Relaxed surfaces of Sc4Cr2O9 (P-3c1)

Miller indices refer to the conventional cell with roughly a = 5.2 Å, c = 14.1 Å. A slab's termination, or an adsorbate's site, needn't be the most stable one. Unless it was free, the lattice is the bulk crystal's, which may come from another functional.

A (01-12) slab (16 Cr, 72 O and 32 Sc atoms), relaxed in r2SCAN:
120
Lattice="5.2069 0 0 0 16.7076 0 0 0 28.6979" pbc="T T F"
O 4.403 1.3 7.598
O 3.544 4.016 7.633
O 4.449 6.798 7.551
O 3.407 9.654 7.598
O 4.266 12.37 7.633
O 3.361 15.152 7.551
Sc 2.716 0.306 7.93
Sc 2.765 5.91 7.91
Sc 5.094 8.66 7.93
Sc 5.045 14.264 7.91
Cr 5.111 3.045 8.051
Cr 2.699 11.399 8.051
O 1.034 4.638 8.535
O 1.57 12.992 8.535
O 1.504 1.891 8.594
O 1.622 7.523 8.612
O 1.1 10.245 8.594
O 0.982 15.877 8.612
Cr 0.013 0.756 9.343
Cr 2.59 9.11 9.343
Sc 2.582 3.452 9.379
Sc 0.075 6.188 9.45
Sc 0.021 11.806 9.379
Sc 2.529 14.542 9.45
O 4.475 2.628 9.79
O 4.372 8.282 9.793
O 3.335 10.982 9.79
O 3.438 16.636 9.793
O 3.363 5.476 9.867
O 4.447 13.83 9.867
O 0.744 0.808 11.242
O 1.859 9.161 11.242
O 1.863 3.643 11.335
O 0.879 6.392 11.324
O 0.741 11.997 11.335
O 1.725 14.745 11.324
Sc 2.594 0.077 11.633
Sc 0.01 8.431 11.633
Sc 0.026 2.758 11.706
Cr 2.618 5.492 11.712
Sc 2.578 11.112 11.706
Cr 5.192 13.846 11.712
O 3.623 7.072 12.407
O 4.188 15.426 12.407
O 3.619 1.616 12.503
O 4.126 4.344 12.452
O 4.191 9.97 12.503
O 3.684 12.698 12.452
Cr 2.618 3.202 13.18
Sc 0.015 5.924 13.22
Cr 5.192 11.556 13.18
Sc 2.589 14.277 13.22
Sc 5.199 0.252 13.281
Sc 2.611 8.606 13.281
O 1.863 5.048 13.548
O 0.741 13.402 13.548
O 0.875 2.303 13.58
O 1.728 10.657 13.58
O 0.748 7.872 13.665
O 1.855 16.226 13.665
O 3.352 3.243 15.033
O 4.459 11.597 15.033
O 4.332 0.459 15.118
O 4.466 6.067 15.15
O 3.479 8.812 15.118
O 3.344 14.421 15.15
Sc 0.008 2.509 15.417
Sc 2.596 10.863 15.417
Sc 2.618 5.192 15.478
Cr 0.015 7.913 15.518
Sc 5.192 13.545 15.478
Cr 2.589 16.267 15.518
O 1.588 1.145 16.195
O 1.523 6.771 16.246
O 1.016 9.499 16.195
O 1.081 15.125 16.246
O 1.019 4.043 16.291
O 1.584 12.397 16.291
Sc 5.181 0.003 16.991
Cr 0.015 5.623 16.986
Sc 2.629 8.357 16.991
Cr 2.588 13.977 16.986
Sc 2.613 2.684 17.065
Sc 5.197 11.038 17.065
O 3.482 4.723 17.374
O 4.466 7.472 17.363
O 4.328 13.077 17.374
O 3.344 15.826 17.363
O 4.463 1.954 17.456
O 3.348 10.308 17.456
O 0.76 5.639 18.831
O 1.844 13.993 18.831
O 0.732 0.134 18.908
O 1.769 2.833 18.905
O 1.872 8.487 18.908
O 0.834 11.187 18.905
Sc 2.678 4.927 19.248
Sc 5.132 13.281 19.248
Sc 5.186 7.663 19.319
Sc 2.625 16.017 19.319
Cr 5.193 2.005 19.355
Cr 2.617 10.359 19.355
O 3.703 0.87 20.104
O 4.225 3.592 20.086
O 4.107 9.224 20.104
O 3.585 11.946 20.086
O 3.637 6.477 20.163
O 4.173 14.831 20.163
Cr 2.508 8.07 20.647
Cr 0.096 16.424 20.647
Sc 2.491 2.455 20.768
Sc 0.161 5.205 20.787
Sc 0.113 10.809 20.768
Sc 2.442 13.559 20.787
O 0.804 1.461 21.1
O 1.846 4.317 21.147
O 0.941 7.099 21.065
O 1.8 9.815 21.1
O 0.758 12.671 21.147
O 1.663 15.453 21.065

A (0001) slab (8 Cr, 36 O and 16 Sc atoms), relaxed in r2SCAN:
60
Lattice="5.2069 0 0 0 9.0178 0 0 0 28.2202" pbc="T T F"
Sc 5.206 3.006 7.837
Sc 2.603 7.515 7.837
O 1.651 0.097 8.275
O 4.296 1.383 8.275
O 1.86 3.03 8.275
O 4.255 4.606 8.275
O 1.692 5.891 8.275
O 4.463 7.538 8.275
Cr 5.206 0 9.307
Cr 2.603 4.509 9.307
Sc 2.603 1.503 9.504
Sc 5.206 6.012 9.504
O 3.664 0.021 10.591
O 0.788 1.325 10.591
O 3.356 3.163 10.591
O 1.06 4.529 10.591
O 3.392 5.834 10.591
O 0.753 7.672 10.591
Sc 5.206 3.006 11.53
Sc 2.603 7.515 11.53
Cr 5.206 0 11.954
Cr 2.603 4.509 11.954
O 4.482 1.581 12.925
O 1.596 3.091 12.925
O 4.334 4.346 12.925
O 1.878 6.09 12.925
O 4.2 7.6 12.925
O 1.731 8.855 12.925
Sc 2.603 1.503 13.713
Sc 0 6.012 13.713
Sc 0 3.006 14.507
Sc 2.604 7.515 14.507
O 3.476 0.163 15.295
O 1.007 1.418 15.295
O 3.329 2.928 15.296
O 0.873 4.672 15.295
O 3.611 5.927 15.295
O 0.725 7.437 15.296
Cr 0.001 0 16.266
Cr 2.604 4.509 16.266
Sc 2.604 1.503 16.69
Sc 0.001 6.012 16.69
O 4.454 1.346 17.629
O 1.815 3.183 17.629
O 4.147 4.488 17.629
O 1.85 5.855 17.629
O 4.419 7.692 17.629
O 1.543 8.997 17.629
Sc 0.001 3.006 18.716
Sc 2.604 7.515 18.716
Cr 0.001 0 18.913
Cr 2.604 4.509 18.913
O 0.743 1.479 19.945
O 3.515 3.126 19.946
O 0.952 4.412 19.945
O 3.347 5.988 19.945
O 0.911 7.635 19.946
O 3.555 8.921 19.945
Sc 2.604 1.503 20.383
Sc 0.001 6.012 20.383

A (01-11) slab (24 Cr, 108 O and 48 Sc atoms), relaxed in r2SCAN with the first 72 atoms held:
180
Lattice="10.4131 0 0 -2.6036 14.7701 0 0 0 28.2691" pbc="T T F"
O -1.007 10.149 11.65
O 4.2 10.149 11.65
O 4.347 0.287 11.744
O 9.554 0.287 11.744
Cr -0.001 14.094 11.89
Cr 5.206 14.094 11.89
Sc 2.603 8.636 12.061
Sc 7.809 8.636 12.061
O 0.737 7.829 12.231
O 5.944 7.829 12.231
O -1.509 12.798 12.306
O 3.697 12.798 12.306
O 3.341 2.998 12.38
O 8.547 2.998 12.38
Sc 0 2.19 12.55
Sc 5.206 2.19 12.55
Cr -0.001 11.503 12.721
Cr 5.206 11.503 12.721
O 1.743 10.54 12.867
O 6.95 10.54 12.867
O 1.597 0.678 12.961
O 6.803 0.678 12.961
O -0.755 5.703 13.208
O 4.452 5.703 13.208
Sc 2.603 4.771 13.3
Sc 7.809 4.771 13.3
O 0.753 13.197 13.55
O 5.96 13.197 13.55
Sc 2.602 14.129 13.458
Sc 7.809 14.129 13.458
O 1.005 3.452 13.797
O 6.212 3.452 13.797
O 3.462 8.361 13.891
O 8.668 8.361 13.891
Cr -0.001 7.397 14.037
Cr 5.206 7.397 14.037
Sc 2.603 1.94 14.208
Sc 7.809 1.94 14.208
O 4.468 1.132 14.378
O 9.674 1.132 14.378
O 1.508 6.102 14.452
O 6.714 6.102 14.452
O -0.739 11.071 14.527
O 4.468 11.071 14.527
Sc 2.602 10.264 14.697
Sc 7.809 10.264 14.697
Cr -0.001 4.806 14.868
Cr 5.206 4.806 14.868
O 3.462 3.843 15.014
O 8.668 3.843 15.014
O 1.005 8.751 15.108
O 6.212 8.751 15.108
Sc -0.001 12.845 15.448
Sc 5.205 12.845 15.448
O -1.85 13.776 15.356
O 3.356 13.776 15.356
Sc 2.602 7.432 15.604
Sc 7.809 7.432 15.604
O -0.755 6.5 15.696
O 4.452 6.5 15.696
O 1.596 11.526 15.944
O 6.803 11.526 15.944
O 1.743 1.664 16.038
O 6.95 1.664 16.038
Cr -0.001 0.701 16.184
Cr 5.206 0.701 16.184
Sc -0.001 10.013 16.355
Sc 5.206 10.013 16.355
O 3.34 9.206 16.525
O 8.547 9.206 16.525
O 1.094 14.175 16.6
O 6.3 14.175 16.6
O -0.825 13.669 7.502
O 4.382 13.669 7.502
Cr 2.757 12.901 7.849
Cr 7.964 12.901 7.849
O 1.376 11.521 7.904
O 6.583 11.521 7.904
O 0.785 1.644 8.206
O 5.992 1.644 8.206
Sc 2.47 0.71 8.367
Sc 7.676 0.71 8.367
O -1.03 9.227 8.531
O 4.176 9.227 8.531
Cr 2.706 10.178 8.616
Cr 7.913 10.178 8.616
O 1.605 14.115 8.65
O 6.811 14.115 8.65
Sc 0.13 3.393 9.027
Sc 5.337 3.393 9.027
O 1.827 4.395 8.958
O 7.033 4.395 8.958
Sc 0.166 12.608 9.052
Sc 5.373 12.608 9.052
O -1.753 11.837 9.255
O 3.454 11.837 9.255
O 3.61 2.087 9.412
O 8.817 2.087 9.412
O 0.949 7.025 9.698
O 6.155 7.025 9.698
Sc -0.02 0.646 9.934
Sc 5.186 0.645 9.934
Cr 2.511 5.982 9.854
Cr 7.718 5.982 9.854
O 4.125 4.725 10.095
O 9.332 4.725 10.095
O -0.747 14.539 10.083
O 4.46 14.539 10.083
Sc -0.033 8.768 10.195
Sc 5.174 8.768 10.195
O 1.782 9.792 10.214
O 6.988 9.792 10.214
Cr 2.638 3.445 10.523
Cr 7.844 3.445 10.523
O 0.846 2.511 10.733
O 6.053 2.511 10.733
O 3.593 7.376 10.796
O 8.8 7.376 10.796
O 0.773 12.422 11.043
O 5.98 12.422 11.043
Sc 2.617 11.468 11.229
Sc 7.823 11.468 11.229
Sc -0.013 6.079 11.283
Sc 5.194 6.079 11.283
O 1.863 5.11 11.414
O 7.069 5.11 11.414
O 0.715 4.363 16.668
O 5.922 4.363 16.668
Sc 2.602 3.498 16.854
Sc 7.809 3.498 16.854
Cr 2.578 12.88 16.972
Cr 7.785 12.88 16.972
O -0.888 11.909 17.184
O 4.319 11.909 17.184
O 4.219 2.059 17.301
O 9.426 2.059 17.301
O 1.838 7.059 17.474
O 7.044 7.059 17.474
Sc -0.061 6.139 17.628
Sc 5.145 6.139 17.628
Sc 2.659 0.781 17.944
Sc 7.866 0.781 17.944
O -1.82 14.52 17.857
O 3.386 14.52 17.857
O 3.579 4.807 18.159
O 8.785 4.807 18.159
O 0.877 9.698 18.164
O 6.083 9.698 18.164
Cr 2.609 8.709 18.321
Cr 7.815 8.709 18.321
Sc 0.099 3.423 18.448
Sc 5.305 3.423 18.448
O 1.77 2.492 18.566
O 6.977 2.492 18.566
O -1.106 7.465 18.801
O 4.101 7.465 18.801
O 1.741 12.39 18.817
O 6.948 12.39 18.817
Cr 2.477 6.202 19.047
Cr 7.684 6.202 19.047
Sc -0.197 11.767 19.104
Sc 5.009 11.767 19.104
O 0.897 5.2 19.209
O 6.103 5.2 19.209
O -1.598 10.061 19.335
O 3.608 10.061 19.335
Sc 2.548 14.153 19.605
Sc 7.755 14.153 19.605
O 3.438 0.174 19.661
O 8.644 0.174 19.661
Sc 0.113 8.835 19.802
Sc 5.32 8.835 19.802
O 1.81 7.834 19.939
O 7.016 7.834 19.939
Sc 2.434 11.187 20.368
Sc 7.64 11.187 20.368
O -1.487 12.699 20.459
O 3.719 12.699 20.459
O 0.604 10.616 20.725
O 5.811 10.616 20.725
